Relaxed structures: P63/mmc K3As(10-10) on I-42d CuGaS2(101)

2 cells of K3As(10-10) on 4 of CuGaS2(101), with [0001] along [010]; the film is strained by +4.3% and +1.9% in the plane and −1.4% along its normal. The learned potential PET-MAD placed the film on the substrate, for up to three pairs of terminations. DFT then relaxed up to 6 Å on each side of the interface, with the rest of the substrate held and the rest of the film rigid, and the same atoms of each slab alone.

The interface (20 As, 40 Cu, 40 Ga, 60 K and 80 S atoms), relaxed in r2SCAN+rVV10:
240
Lattice="-10.611 0 0 0 -11.7306 0 0 0 61.44" pbc="T T F"
S -6.952 -10.168 6.803
S -1.647 -10.168 6.803
S -9.605 -4.302 6.803
S -4.299 -4.302 6.803
Cu -5.378 -11.464 7.358
Cu -0.073 -11.464 7.358
Cu -8.031 -5.598 7.358
Cu -2.726 -5.598 7.358
Cu -5.611 -8.877 8.01
Cu -0.305 -8.877 8.01
Cu -8.263 -3.011 8.01
Cu -2.958 -3.011 8.01
S -6.537 -6.78 8.309
S -1.231 -6.78 8.309
S -9.19 -0.915 8.309
S -3.884 -0.915 8.309
Ga -7.873 -10.775 8.761
Ga -2.568 -10.775 8.761
Ga -10.526 -4.91 8.761
Ga -5.22 -4.91 8.761
S -9.251 -9.046 9.466
S -3.945 -9.046 9.466
S -6.598 -3.18 9.466
S -1.292 -3.18 9.466
Ga -7.966 -7.245 10.055
Ga -2.66 -7.245 10.055
Ga -5.313 -1.379 10.055
Ga -0.008 -1.379 10.055
S -6.64 -11.351 10.64
S -1.335 -11.351 10.64
S -9.293 -5.485 10.64
S -3.987 -5.485 10.64
Cu -5.305 -9.592 11.217
Cu 0.001 -9.592 11.217
Cu -7.958 -3.727 11.217
Cu -2.652 -3.727 11.217
S -6.629 -7.832 11.817
S -1.324 -7.832 11.817
S -9.282 -1.967 11.817
S -3.977 -1.967 11.817
Cu -5.306 -6.066 12.408
Cu 0 -6.066 12.408
Cu -7.958 -0.2 12.408
Cu -2.653 -0.2 12.408
S -9.285 -10.166 12.997
S -3.979 -10.166 12.997
S -6.632 -4.301 12.997
S -1.326 -4.301 12.997
Ga -7.958 -8.399 13.591
Ga -2.653 -8.399 13.591
Ga -5.306 -2.533 13.591
Ga 0 -2.533 13.591
S -9.287 -6.632 14.182
S -3.982 -6.632 14.182
S -6.634 -0.767 14.182
S -1.329 -0.767 14.182
Ga -5.306 -10.731 14.774
Ga 0 -10.731 14.774
Ga -7.958 -4.866 14.774
Ga -2.653 -4.866 14.774
S -6.632 -8.964 15.368
S -1.326 -8.964 15.368
S -9.285 -3.099 15.368
S -3.979 -3.099 15.368
Cu -5.306 -7.199 15.957
Cu 0 -7.199 15.957
Cu -7.958 -1.333 15.957
Cu -2.653 -1.333 15.957
S -9.282 -11.298 16.549
S -3.977 -11.298 16.549
S -6.629 -5.433 16.549
S -1.324 -5.433 16.549
Cu -7.958 -9.531 17.14
Cu -2.653 -9.531 17.14
Cu -5.306 -3.666 17.14
Cu 0 -3.666 17.14
S -9.285 -7.766 17.729
S -3.979 -7.766 17.729
S -6.632 -1.901 17.729
S -1.326 -1.901 17.729
Ga -7.958 -5.999 18.323
Ga -2.653 -5.999 18.323
Ga -5.306 -0.134 18.323
Ga 0 -0.134 18.323
S -6.634 -10.098 18.914
S -1.329 -10.098 18.914
S -9.287 -4.233 18.914
S -3.982 -4.233 18.914
Ga -5.306 -8.332 19.506
Ga 0 -8.332 19.506
Ga -7.958 -2.466 19.506
Ga -2.653 -2.466 19.506
S -6.632 -6.564 20.1
S -1.326 -6.564 20.1
S -9.285 -0.699 20.1
S -3.979 -0.699 20.1
Cu -7.958 -10.665 20.689
Cu -2.653 -10.665 20.689
Cu -5.306 -4.799 20.689
Cu 0 -4.799 20.689
S -9.282 -8.898 21.28
S -3.977 -8.898 21.28
S -6.629 -3.033 21.28
S -1.324 -3.033 21.28
Cu -7.958 -7.132 21.872
Cu -2.653 -7.132 21.872
Cu -5.306 -1.267 21.872
Cu 0 -1.267 21.872
S -6.632 -11.232 22.461
S -1.326 -11.232 22.461
S -9.285 -5.367 22.461
S -3.979 -5.367 22.461
Ga -5.306 -9.465 23.055
Ga 0 -9.465 23.055
Ga -7.958 -3.599 23.055
Ga -2.653 -3.599 23.055
S -6.634 -7.698 23.646
S -1.329 -7.698 23.646
S -9.287 -1.833 23.646
S -3.982 -1.833 23.646
Ga -5.286 -5.947 24.245
Ga -0.001 -5.923 24.221
Ga -7.955 -0.078 24.214
Ga -2.623 -0.077 24.263
S -9.271 -10.026 24.819
S -3.939 -10.026 24.806
S -6.643 -4.187 24.831
S -1.273 -4.118 24.793
Cu -2.581 -8.308 25.492
Cu -7.955 -8.246 25.507
Cu -10.563 -2.372 25.514
Cu -5.331 -2.417 25.483
S -3.912 -6.499 25.971
S -9.263 -6.416 25.994
S -6.646 -0.61 25.995
S -1.27 -0.568 26.041
Cu -2.581 -4.755 26.529
Cu -5.189 -10.682 26.588
Cu -10.588 -10.431 26.68
Cu -7.933 -4.59 26.725
S -6.426 -8.845 27.115
S -3.824 -2.943 27.094
S -1.364 -8.779 27.355
S -9.374 -2.958 27.375
Ga -8.04 -1.164 27.748
Ga -5.145 -7.02 27.816
Ga -0.057 -6.943 27.75
Ga -8.538 -9.09 27.875
Ga -2.602 -1.085 27.853
Ga -5.845 -3.255 27.982
S -1.338 -5.223 28.344
S -9.261 -11.136 28.447
S -3.934 -11.088 28.419
S -6.556 -5.32 28.439
S -9.141 -7.565 29.357
S -6.59 -1.728 29.423
Ga -2.503 -9.514 29.453
Ga -10.607 -3.644 29.458
S -1.586 -1.919 29.649
S -4.021 -7.612 29.658
K -6.317 -9.718 30.39
K -3.665 -4.287 30.407
K -1.062 -6.823 30.906
K -10.085 -0.391 31.132
K -4.012 -0.606 31.309
K -7.209 -5.958 31.447
As -1.712 -9.934 31.632
As -10.025 -4.149 31.671
K -7.598 -2.24 32.38
K -3.723 -7.788 32.908
K -9.764 -8.535 33.343
As -4.845 -3.099 33.402
K -1.712 -2.55 33.383
As -6.629 -8.699 33.516
K -0.396 -5.36 34.849
K -5.762 -11.474 34.868
K -1.049 -11.145 34.857
K -6.067 -5.607 34.981
K -7.727 -8.412 36.615
K -4.158 -8.427 36.616
As -0.636 -8.42 36.567
K -4.158 -2.562 36.616
As -0.636 -2.554 36.567
K -7.727 -2.546 36.615
K -9.464 -11.365 38.247
K -2.424 -11.335 38.244
K -9.464 -5.5 38.247
K -2.424 -5.47 38.244
As -5.943 -11.354 38.295
As -5.943 -5.489 38.295
K -5.95 -8.422 39.905
K -0.639 -8.417 39.867
K -5.95 -2.557 39.905
K -0.639 -2.552 39.867
K -4.158 -11.36 41.528
As -0.636 -11.352 41.479
K -7.727 -11.344 41.527
K -7.727 -5.479 41.527
K -4.158 -5.495 41.528
As -0.636 -5.487 41.479
K -9.464 -8.433 43.158
As -5.943 -8.422 43.207
K -2.424 -8.403 43.156
K -9.464 -2.567 43.158
As -5.943 -2.556 43.207
K -2.424 -2.537 43.156
K -5.95 -11.355 44.817
K -0.639 -11.35 44.779
K -5.95 -5.489 44.817
K -0.639 -5.485 44.779
K -7.727 -8.412 46.439
K -4.158 -8.427 46.44
As -0.636 -8.42 46.391
K -4.158 -2.562 46.44
As -0.636 -2.554 46.391
K -7.727 -2.546 46.439
K -9.464 -11.365 48.07
As -5.943 -11.354 48.119
K -2.424 -11.335 48.068
K -9.464 -5.5 48.07
As -5.943 -5.489 48.119
K -2.424 -5.47 48.068
K -5.946 -8.425 49.644
K -5.946 -2.56 49.644
K -0.639 -8.414 49.746
K -0.639 -2.549 49.746
K -7.719 -11.356 51.305
K -4.169 -11.36 51.3
K -7.719 -5.49 51.305
K -4.169 -5.495 51.3
As -0.644 -11.346 51.425
As -0.644 -5.481 51.425
As -5.94 -8.43 52.896
As -5.94 -2.564 52.896
K -9.352 -8.435 53.038
K -2.524 -8.418 53.029
K -9.352 -2.57 53.038
K -2.524 -2.553 53.029
K -5.916 -11.364 54.664
K -5.916 -5.499 54.664

The strained slab of P63/mmc K3As(10-10) alone (20 As and 60 K atoms), relaxed in r2SCAN+rVV10:
80
Lattice="-10.611 0 0 0 -11.7306 0 0 0 38.4" pbc="T T F"
K -0.545 -8.27 6.887
K -0.552 -2.401 6.884
K -7.778 -11.218 8.499
K -3.986 -11.184 8.491
K -7.78 -5.339 8.499
K -3.981 -5.336 8.482
As -0.579 -11.203 8.632
As -0.575 -5.336 8.628
As -5.882 -8.277 10.13
As -5.891 -2.41 10.131
K -9.403 -8.28 10.25
K -2.354 -8.267 10.233
K -2.365 -2.399 10.227
K -9.415 -2.412 10.255
K -5.886 -11.213 11.789
K -5.883 -5.344 11.786
K -0.59 -11.206 11.888
K -0.588 -5.338 11.883
As -0.569 -8.273 13.418
As -0.569 -2.408 13.418
K -7.66 -8.266 13.467
K -4.091 -8.281 13.468
K -7.66 -2.4 13.467
K -4.091 -2.416 13.468
K -9.397 -11.219 15.098
As -5.876 -11.208 15.147
K -2.358 -11.189 15.096
K -9.397 -5.354 15.098
As -5.876 -5.343 15.147
K -2.358 -5.324 15.096
K -0.573 -8.271 16.719
K -0.573 -2.406 16.719
K -5.884 -8.276 16.757
K -5.884 -2.411 16.757
As -0.569 -11.206 18.33
As -0.569 -5.341 18.33
K -7.66 -11.198 18.379
K -4.091 -11.214 18.38
K -7.66 -5.333 18.379
K -4.091 -5.349 18.38
K -9.397 -8.286 20.01
K -2.358 -8.257 20.008
K -9.397 -2.421 20.01
K -2.358 -2.391 20.008
As -5.876 -8.275 20.059
As -5.876 -2.41 20.059
K -0.573 -11.204 21.631
K -0.573 -5.338 21.631
K -5.884 -11.209 21.669
K -5.884 -5.343 21.669
As -0.569 -8.273 23.242
As -0.569 -2.408 23.242
K -7.66 -8.266 23.29
K -4.091 -8.281 23.291
K -7.66 -2.4 23.29
K -4.091 -2.416 23.291
K -9.397 -11.219 24.922
K -2.358 -11.189 24.92
K -9.397 -5.354 24.922
K -2.358 -5.324 24.92
As -5.876 -11.208 24.971
As -5.876 -5.343 24.971
K -5.88 -8.279 26.495
K -5.88 -2.413 26.495
K -0.572 -8.268 26.598
K -0.572 -2.402 26.598
K -7.652 -11.21 28.157
K -4.103 -11.214 28.151
K -7.652 -5.344 28.157
K -4.103 -5.349 28.151
As -0.577 -11.2 28.276
As -0.577 -5.335 28.276
As -5.874 -8.283 29.748
As -5.874 -2.418 29.748
K -9.286 -8.289 29.89
K -2.457 -8.272 29.88
K -9.286 -2.424 29.89
K -2.457 -2.407 29.88
K -5.85 -11.218 31.516
K -5.85 -5.353 31.516

The interface (20 As, 40 Cu, 40 Ga, 60 K and 80 S atoms), relaxed in r2SCAN+rVV10:
240
Lattice="-10.611 0 0 0 -11.7306 0 0 0 61.44" pbc="T T F"
S -6.631 -6.7 6.548
S -1.326 -6.7 6.548
S -9.284 -0.834 6.548
S -3.979 -0.834 6.548
S -9.345 -8.995 7.536
S -4.04 -8.995 7.536
S -6.692 -3.13 7.536
S -1.387 -3.13 7.536
Ga -8.339 -10.96 7.674
Ga -3.034 -10.96 7.674
Ga -5.686 -5.095 7.674
Ga -0.381 -5.095 7.674
Ga -7.966 -7.337 8.228
Ga -2.661 -7.337 8.228
Ga -5.313 -1.472 8.228
Ga -0.008 -1.472 8.228
S -6.557 -11.36 8.957
S -1.252 -11.36 8.957
S -9.21 -5.494 8.957
S -3.904 -5.494 8.957
Cu -10.512 -9.556 9.417
Cu -5.207 -9.556 9.417
Cu -7.859 -3.69 9.417
Cu -2.554 -3.69 9.417
S -6.644 -7.858 10.058
S -1.339 -7.858 10.058
S -9.297 -1.992 10.058
S -3.992 -1.992 10.058
Cu -5.339 -6.085 10.639
Cu -0.033 -6.085 10.639
Cu -7.991 -0.22 10.639
Cu -2.686 -0.22 10.639
S -9.284 -10.161 11.251
S -3.979 -10.161 11.251
S -6.631 -4.296 11.251
S -1.326 -4.296 11.251
Ga -7.958 -8.399 11.84
Ga -2.653 -8.399 11.84
Ga -5.306 -2.533 11.84
Ga 0 -2.533 11.84
S -9.287 -6.632 12.432
S -3.982 -6.632 12.432
S -6.634 -0.767 12.432
S -1.329 -0.767 12.432
Ga -5.306 -10.731 13.023
Ga 0 -10.731 13.023
Ga -7.958 -4.866 13.023
Ga -2.653 -4.866 13.023
S -6.632 -8.964 13.617
S -1.326 -8.964 13.617
S -9.285 -3.099 13.617
S -3.979 -3.099 13.617
Cu -5.306 -7.199 14.206
Cu 0 -7.199 14.206
Cu -7.958 -1.333 14.206
Cu -2.653 -1.333 14.206
S -9.282 -11.298 14.798
S -3.977 -11.298 14.798
S -6.629 -5.433 14.798
S -1.324 -5.433 14.798
Cu -7.958 -9.531 15.389
Cu -2.653 -9.531 15.389
Cu -5.306 -3.666 15.389
Cu 0 -3.666 15.389
S -9.285 -7.766 15.979
S -3.979 -7.766 15.979
S -6.632 -1.901 15.979
S -1.326 -1.901 15.979
Ga -7.958 -5.999 16.572
Ga -2.653 -5.999 16.572
Ga -5.306 -0.134 16.572
Ga 0 -0.134 16.572
S -6.634 -10.098 17.164
S -1.329 -10.098 17.164
S -9.287 -4.233 17.164
S -3.982 -4.233 17.164
Ga -5.306 -8.332 17.755
Ga 0 -8.332 17.755
Ga -7.958 -2.466 17.755
Ga -2.653 -2.466 17.755
S -6.632 -6.564 18.349
S -1.326 -6.564 18.349
S -9.285 -0.699 18.349
S -3.979 -0.699 18.349
Cu -7.958 -10.665 18.938
Cu -2.653 -10.665 18.938
Cu -5.306 -4.799 18.938
Cu 0 -4.799 18.938
S -9.282 -8.898 19.53
S -3.977 -8.898 19.53
S -6.629 -3.033 19.53
S -1.324 -3.033 19.53
Cu -7.958 -7.132 20.121
Cu -2.653 -7.132 20.121
Cu -5.306 -1.267 20.121
Cu 0 -1.267 20.121
S -6.632 -11.232 20.71
S -1.326 -11.232 20.71
S -9.285 -5.367 20.71
S -3.979 -5.367 20.71
Ga -5.306 -9.465 21.304
Ga 0 -9.465 21.304
Ga -7.958 -3.599 21.304
Ga -2.653 -3.599 21.304
S -6.634 -7.698 21.895
S -1.329 -7.698 21.895
S -9.287 -1.833 21.895
S -3.982 -1.833 21.895
Ga -5.306 -5.932 22.487
Ga 0 -5.932 22.487
Ga -7.958 -0.067 22.487
Ga -2.653 -0.067 22.487
S -9.285 -10.03 23.081
S -3.979 -10.03 23.081
S -6.632 -4.165 23.081
S -1.326 -4.165 23.081
Cu -7.958 -8.265 23.67
Cu -2.653 -8.265 23.67
Cu -5.306 -2.4 23.67
Cu 0 -2.4 23.67
S -9.261 -6.49 24.231
S -6.61 -0.632 24.243
S -3.968 -6.498 24.253
S -1.303 -0.613 24.277
Cu -8.006 -4.69 24.84
Cu -10.567 -10.594 24.912
Cu -5.276 -10.611 24.876
Cu -2.639 -4.75 24.878
S -6.614 -8.848 25.409
S -1.315 -8.826 25.439
S -3.937 -2.942 25.381
S -9.329 -2.939 25.48
Ga -10.578 -7.075 25.99
Ga -5.273 -7.117 26.04
Ga -7.961 -1.19 25.989
Ga -2.599 -1.229 26.072
S -6.592 -5.268 26.522
S -3.918 -11.159 26.625
S -1.253 -5.292 26.608
S -9.177 -11.12 26.662
Ga -5.179 -3.557 27.187
Ga -2.6 -9.374 27.278
Ga -7.69 -9.425 27.359
Ga -10.604 -3.501 27.352
S -9.064 -7.52 27.72
Cu -3.117 -5.626 27.704
S -6.528 -1.705 27.747
Cu -0.29 -11.604 27.934
S -4.002 -7.668 27.879
Cu -5.643 -11.366 28.004
Cu -8.241 -5.384 27.959
S -1.436 -1.823 27.984
Cu -10.536 -8.713 28.624
Cu -8.018 -2.893 28.701
S -4.187 -4.178 29.04
S -1.429 -10.08 29.106
S -6.536 -9.777 29.256
S -9.574 -4.2 29.293
Cu -2.622 -2.672 29.806
Cu -4.63 -8.527 29.959
K -1.951 -5.867 30.515
K -3.637 -11.509 30.561
K -7.007 -6.624 30.781
K -10.152 -1.589 31.397
K -6.087 -2.947 31.562
K -10.554 -8.851 31.93
As -3.585 -8.363 31.978
As -2.705 -2.576 32.092
K -6.3 -10.184 32.574
As -8.078 -5.203 33.529
K -4.624 -5.577 33.623
As -9.095 -11.122 33.727
K -0.75 -4.672 33.677
K -1.823 -11.402 33.768
K -8.402 -8.142 35.124
K -8.349 -2.272 35.08
K -3.034 -8.299 35.16
K -3.496 -2.341 35.197
As -3.086 -11.15 36.814
As -3.086 -5.285 36.814
K -6.607 -11.158 36.863
K -10.176 -11.142 36.862
K -10.176 -5.277 36.862
K -6.607 -5.292 36.863
As -8.392 -8.219 38.543
K -4.874 -8.2 38.492
K -1.302 -8.23 38.494
As -8.392 -2.354 38.543
K -1.302 -2.365 38.494
K -4.874 -2.335 38.492
K -3.089 -11.148 40.115
K -3.089 -5.282 40.115
K -8.4 -11.152 40.153
K -8.4 -5.287 40.153
As -3.086 -8.217 41.726
As -3.086 -2.352 41.726
K -10.176 -8.209 41.774
K -6.607 -8.225 41.775
K -6.607 -2.36 41.775
K -10.176 -2.344 41.774
K -1.302 -11.163 43.406
K -4.874 -11.133 43.404
K -4.874 -5.268 43.404
K -1.302 -5.298 43.406
As -8.392 -11.152 43.455
As -8.392 -5.287 43.455
K -3.089 -8.215 45.027
K -3.089 -2.35 45.027
K -8.4 -8.22 45.064
K -8.4 -2.354 45.064
As -3.086 -11.15 46.638
As -3.086 -5.285 46.638
K -6.607 -11.158 46.687
K -10.176 -11.142 46.686
K -10.176 -5.277 46.686
K -6.607 -5.292 46.687
K -4.874 -8.2 48.316
K -1.302 -8.23 48.318
K -1.302 -2.365 48.318
K -4.874 -2.335 48.316
As -8.392 -8.219 48.367
As -8.392 -2.354 48.367
K -8.396 -11.155 49.891
K -8.396 -5.29 49.891
K -3.089 -11.144 49.994
K -3.089 -5.279 49.994
K -6.619 -8.225 51.547
K -6.619 -2.36 51.547
K -10.168 -8.221 51.553
K -10.168 -2.355 51.553
As -3.094 -8.211 51.672
As -3.094 -2.346 51.672
As -8.39 -11.16 53.144
As -8.39 -5.295 53.144
K -1.191 -11.166 53.286
K -4.974 -11.149 53.276
K -4.974 -5.283 53.276
K -1.191 -5.3 53.286
K -8.366 -8.229 54.912
K -8.366 -2.364 54.912
